Relaxed structures from a DFT study of 1,2,4-triazole adsorbed on bare Ru(0001)

They can include metastable forms and reference structures, such as a clean host or a free molecule. Learned potentials proposed many of the starting structures, and made any amorphous part.

A slab (C2H3N3Ru64), relaxed in r2SCAN+rVV10 with the first 32 atoms held:
72
Lattice="10.788 0 0 -5.394 9.3427 0 0 0 27" pbc="T T F"
Ru 0 1.557 5
Ru 2.697 1.557 5
Ru 5.394 1.557 5
Ru 8.091 1.557 5
Ru -1.349 3.893 5
Ru 1.349 3.893 5
Ru 4.045 3.893 5
Ru 6.743 3.893 5
Ru -2.697 6.229 5
Ru 0 6.229 5
Ru 2.697 6.229 5
Ru 5.394 6.229 5
Ru -4.045 8.564 5
Ru -1.349 8.564 5
Ru 1.349 8.564 5
Ru 4.045 8.564 5
Ru 1.349 0.779 7.126
Ru 4.045 0.779 7.126
Ru 6.743 0.779 7.126
Ru 9.44 0.779 7.126
Ru 0 3.114 7.126
Ru 2.697 3.114 7.126
Ru 5.394 3.114 7.126
Ru 8.091 3.114 7.126
Ru -1.349 5.45 7.126
Ru 1.349 5.45 7.126
Ru 4.045 5.45 7.126
Ru 6.743 5.45 7.126
Ru -2.697 7.786 7.126
Ru 0 7.786 7.126
Ru 2.697 7.786 7.126
Ru 5.394 7.786 7.126
Ru 0.014 1.555 9.239
Ru 2.695 1.556 9.238
Ru 5.411 1.556 9.241
Ru 1.363 3.888 9.244
Ru 4.049 3.888 9.248
Ru 2.707 6.222 9.24
Ru -4.032 8.554 9.247
Ru -1.334 8.554 9.242
Ru 1.358 8.56 9.241
Ru 4.06 8.561 9.238
Ru 8.103 1.548 9.258
Ru -1.335 3.888 9.255
Ru 6.76 3.893 9.253
Ru -2.686 6.228 9.256
Ru 0.014 6.226 9.251
Ru 5.4 6.223 9.254
Ru 4.092 0.802 11.306
Ru 6.762 0.767 11.288
Ru 9.417 0.774 11.29
Ru -0.023 3.144 11.291
Ru 5.442 3.143 11.279
Ru 8.108 3.104 11.296
Ru -1.339 5.456 11.293
Ru 1.347 5.474 11.29
Ru 4.051 5.462 11.291
Ru 6.746 5.454 11.297
Ru -2.692 7.745 11.306
Ru 5.368 7.746 11.289
Ru 0.03 7.765 11.291
Ru 2.7 7.787 11.296
Ru 1.31 0.726 11.374
Ru 2.747 3.126 11.368
C 2.447 0.248 13.276
N 3.562 1.171 13.331
N 2.991 2.505 13.438
N 1.271 0.942 13.5
C 1.65 2.262 13.465
H -2.805 8.612 13.728
H 0.961 3.046 13.759
H 4.264 1.019 14.05

A slab (C2H3N3Ru64), relaxed in r2SCAN+rVV10 with the first 32 atoms held:
72
Lattice="10.788 0 0 -5.394 9.3427 0 0 0 27" pbc="T T F"
Ru 0 1.557 5
Ru 2.697 1.557 5
Ru 5.394 1.557 5
Ru 8.091 1.557 5
Ru -1.349 3.893 5
Ru 1.349 3.893 5
Ru 4.045 3.893 5
Ru 6.743 3.893 5
Ru -2.697 6.229 5
Ru 0 6.229 5
Ru 2.697 6.229 5
Ru 5.394 6.229 5
Ru -4.045 8.564 5
Ru -1.349 8.564 5
Ru 1.349 8.564 5
Ru 4.045 8.564 5
Ru 1.349 0.779 7.126
Ru 4.045 0.779 7.126
Ru 6.743 0.779 7.126
Ru 9.44 0.779 7.126
Ru 0 3.114 7.126
Ru 2.697 3.114 7.126
Ru 5.394 3.114 7.126
Ru 8.091 3.114 7.126
Ru -1.349 5.45 7.126
Ru 1.349 5.45 7.126
Ru 4.045 5.45 7.126
Ru 6.743 5.45 7.126
Ru -2.697 7.786 7.126
Ru 0 7.786 7.126
Ru 2.697 7.786 7.126
Ru 5.394 7.786 7.126
Ru 0.01 1.552 9.25
Ru 2.707 1.551 9.241
Ru 5.403 1.551 9.249
Ru 8.101 1.551 9.242
Ru -1.34 3.889 9.249
Ru 1.359 3.888 9.247
Ru 4.053 3.889 9.245
Ru 6.752 3.889 9.249
Ru -2.689 6.225 9.246
Ru 0.009 6.226 9.238
Ru 2.706 6.222 9.248
Ru 5.403 6.226 9.236
Ru -4.035 8.559 9.248
Ru -1.341 8.559 9.248
Ru 1.357 8.559 9.251
Ru 4.054 8.558 9.253
Ru 1.338 0.798 11.288
Ru 4.068 0.799 11.29
Ru 6.744 0.775 11.296
Ru 9.449 0.774 11.296
Ru 0.006 3.116 11.299
Ru 2.701 3.106 11.298
Ru 5.397 3.115 11.298
Ru 8.096 3.121 11.3
Ru -1.33 5.419 11.285
Ru 1.345 5.45 11.298
Ru 6.733 5.416 11.286
Ru 4.059 5.452 11.299
Ru 0.029 7.785 11.291
Ru 2.701 7.777 11.3
Ru 5.374 7.785 11.29
Ru -2.692 7.787 11.369
N -2.708 7.771 13.494
H -2.712 5.737 13.732
H 2.684 0.43 14.152
N -2.721 6.632 14.225
C -2.717 8.728 14.422
C -2.738 6.945 15.525
N -2.736 8.258 15.682
H -2.75 6.202 16.306

A slab (C2H3N3Ru64), relaxed in r2SCAN+rVV10 with the first 32 atoms held:
72
Lattice="10.788 0 0 -5.394 9.3427 0 0 0 27" pbc="T T F"
Ru 0 1.557 5
Ru 2.697 1.557 5
Ru 5.394 1.557 5
Ru 8.091 1.557 5
Ru -1.349 3.893 5
Ru 1.349 3.893 5
Ru 4.045 3.893 5
Ru 6.743 3.893 5
Ru -2.697 6.229 5
Ru 0 6.229 5
Ru 2.697 6.229 5
Ru 5.394 6.229 5
Ru -4.045 8.564 5
Ru -1.349 8.564 5
Ru 1.349 8.564 5
Ru 4.045 8.564 5
Ru 1.349 0.779 7.126
Ru 4.045 0.779 7.126
Ru 6.743 0.779 7.126
Ru 9.44 0.779 7.126
Ru 0 3.114 7.126
Ru 2.697 3.114 7.126
Ru 5.394 3.114 7.126
Ru 8.091 3.114 7.126
Ru -1.349 5.45 7.126
Ru 1.349 5.45 7.126
Ru 4.045 5.45 7.126
Ru 6.743 5.45 7.126
Ru -2.697 7.786 7.126
Ru 0 7.786 7.126
Ru 2.697 7.786 7.126
Ru 5.394 7.786 7.126
Ru 0.01 1.552 9.25
Ru 2.708 1.551 9.239
Ru 8.1 1.552 9.242
Ru -1.34 3.889 9.248
Ru 1.359 3.888 9.247
Ru 4.052 3.889 9.246
Ru -2.689 6.225 9.249
Ru 0.008 6.224 9.24
Ru 2.706 6.222 9.247
Ru 5.405 6.222 9.239
Ru -4.034 8.558 9.245
Ru -1.341 8.559 9.249
Ru 1.357 8.559 9.248
Ru 4.055 8.558 9.25
Ru 5.402 1.552 9.252
Ru 6.751 3.889 9.252
Ru 1.338 0.801 11.285
Ru 4.067 0.797 11.293
Ru 6.745 0.772 11.296
Ru 9.45 0.773 11.297
Ru 0.008 3.114 11.3
Ru 2.7 3.104 11.299
Ru 5.394 3.114 11.299
Ru 8.098 3.116 11.296
Ru -1.334 5.421 11.287
Ru 6.737 5.422 11.293
Ru 1.348 5.45 11.299
Ru 4.056 5.453 11.299
Ru 0.033 7.788 11.287
Ru 2.702 7.779 11.3
Ru 5.369 7.783 11.284
Ru -2.689 7.781 11.368
N -2.713 7.793 13.51
H -4.544 8.818 13.98
H -0.894 6.773 14.051
C -3.645 8.314 14.303
C -1.791 7.275 14.379
N -2.103 7.448 15.643
N -3.28 8.107 15.569
H -3.763 8.376 16.41

A slab (C2H3N3Ru64), relaxed in rev-vdW-DF2 with the first 32 atoms held:
72
Lattice="10.8452 0 0 -5.4226 9.3922 0 0 0 27.1431" pbc="T T F"
Ru 0 1.565 5.026
Ru 2.711 1.565 5.026
Ru 5.423 1.565 5.026
Ru 8.134 1.565 5.026
Ru -1.356 3.914 5.026
Ru 1.356 3.914 5.026
Ru 4.066 3.914 5.026
Ru 6.779 3.914 5.026
Ru -2.711 6.262 5.026
Ru 0 6.262 5.026
Ru 2.711 6.262 5.026
Ru 5.423 6.262 5.026
Ru -4.066 8.609 5.026
Ru -1.356 8.609 5.026
Ru 1.356 8.609 5.026
Ru 4.066 8.609 5.026
Ru 1.356 0.783 7.164
Ru 4.066 0.783 7.164
Ru 6.779 0.783 7.164
Ru 9.49 0.783 7.164
Ru 0 3.131 7.164
Ru 2.711 3.131 7.164
Ru 5.423 3.131 7.164
Ru 8.134 3.131 7.164
Ru -1.356 5.479 7.164
Ru 1.356 5.479 7.164
Ru 4.066 5.479 7.164
Ru 6.779 5.479 7.164
Ru -2.711 7.827 7.164
Ru 0 7.827 7.164
Ru 2.711 7.827 7.164
Ru 5.423 7.827 7.164
Ru 0.013 1.564 9.288
Ru 2.708 1.564 9.287
Ru 5.438 1.565 9.29
Ru 8.144 1.557 9.305
Ru -1.343 3.909 9.302
Ru 1.368 3.909 9.292
Ru 4.07 3.909 9.297
Ru 6.793 3.914 9.3
Ru -2.701 6.262 9.303
Ru 0.013 6.26 9.298
Ru 2.72 6.255 9.288
Ru 5.427 6.257 9.3
Ru -4.055 8.601 9.296
Ru -1.343 8.601 9.29
Ru 1.364 8.606 9.289
Ru 4.08 8.606 9.285
Ru 6.796 0.772 11.35
Ru 5.471 3.16 11.34
Ru 5.395 7.789 11.349
Ru 1.316 0.729 11.437
Ru 4.113 0.805 11.366
Ru 9.466 0.777 11.351
Ru 2.759 3.143 11.428
Ru 8.15 3.121 11.356
Ru -0.024 3.16 11.352
Ru -1.347 5.484 11.353
Ru 1.355 5.502 11.351
Ru 4.071 5.492 11.352
Ru 6.782 5.482 11.357
Ru -2.706 7.788 11.365
Ru 0.029 7.808 11.352
Ru 2.715 7.828 11.357
C 2.456 0.255 13.351
N 3.576 1.181 13.395
C 1.654 2.28 13.534
N 3.003 2.523 13.499
N 1.276 0.954 13.569
H 0.962 3.068 13.837
H -2.825 8.665 13.815
H 4.288 1.033 14.12

A slab (C2H3N3Ru64), relaxed in vdW-DF2 with the first 32 atoms held:
72
Lattice="11.1785 0 0 -5.5893 9.6809 0 0 0 27.9774" pbc="T T F"
Ru 0 1.613 5.181
Ru 2.795 1.613 5.181
Ru 5.589 1.613 5.181
Ru 8.384 1.613 5.181
Ru -1.398 4.034 5.181
Ru 1.398 4.034 5.181
Ru 4.191 4.034 5.181
Ru 6.987 4.034 5.181
Ru -2.795 6.455 5.181
Ru 0 6.455 5.181
Ru 2.795 6.455 5.181
Ru 5.589 6.455 5.181
Ru -4.191 8.874 5.181
Ru -1.398 8.874 5.181
Ru 1.398 8.874 5.181
Ru 4.191 8.874 5.181
Ru 1.398 0.807 7.384
Ru 4.191 0.807 7.384
Ru 6.987 0.807 7.384
Ru 9.782 0.807 7.384
Ru 0 3.227 7.384
Ru 2.795 3.227 7.384
Ru 5.589 3.227 7.384
Ru 8.384 3.227 7.384
Ru -1.398 5.647 7.384
Ru 1.398 5.647 7.384
Ru 4.191 5.647 7.384
Ru 6.987 5.647 7.384
Ru -2.795 8.068 7.384
Ru 0 8.068 7.384
Ru 2.795 8.068 7.384
Ru 5.589 8.068 7.384
Ru 0.016 1.605 9.566
Ru 2.784 1.608 9.585
Ru 5.603 1.611 9.576
Ru 8.394 1.605 9.589
Ru -1.385 4.029 9.583
Ru 1.413 4.026 9.583
Ru 4.197 4.031 9.584
Ru 7.001 4.034 9.582
Ru -2.784 6.45 9.583
Ru 2.804 6.449 9.571
Ru 5.594 6.449 9.583
Ru 0.013 6.453 9.582
Ru -4.182 8.88 9.592
Ru -1.383 8.872 9.577
Ru 1.405 8.87 9.574
Ru 4.206 8.874 9.57
Ru 4.236 0.834 11.72
Ru 7.005 0.793 11.695
Ru 9.762 0.802 11.697
Ru 8.4 3.218 11.699
Ru -0.036 3.252 11.682
Ru 5.644 3.257 11.682
Ru -1.383 5.646 11.696
Ru 6.992 5.649 11.7
Ru 1.394 5.673 11.696
Ru 4.2 5.667 11.696
Ru -2.792 8.013 11.685
Ru 5.564 8.035 11.697
Ru 0.023 8.05 11.698
Ru 2.797 8.067 11.703
Ru 2.854 3.265 11.765
Ru 1.361 0.72 11.871
N 3.622 1.21 13.832
C 2.418 0.367 13.865
N 3.12 2.61 13.98
N 1.306 1.151 14.139
C 1.786 2.437 14.141
H -3.074 9.063 14.303
H 1.15 3.28 14.367
H 4.324 1.028 14.552
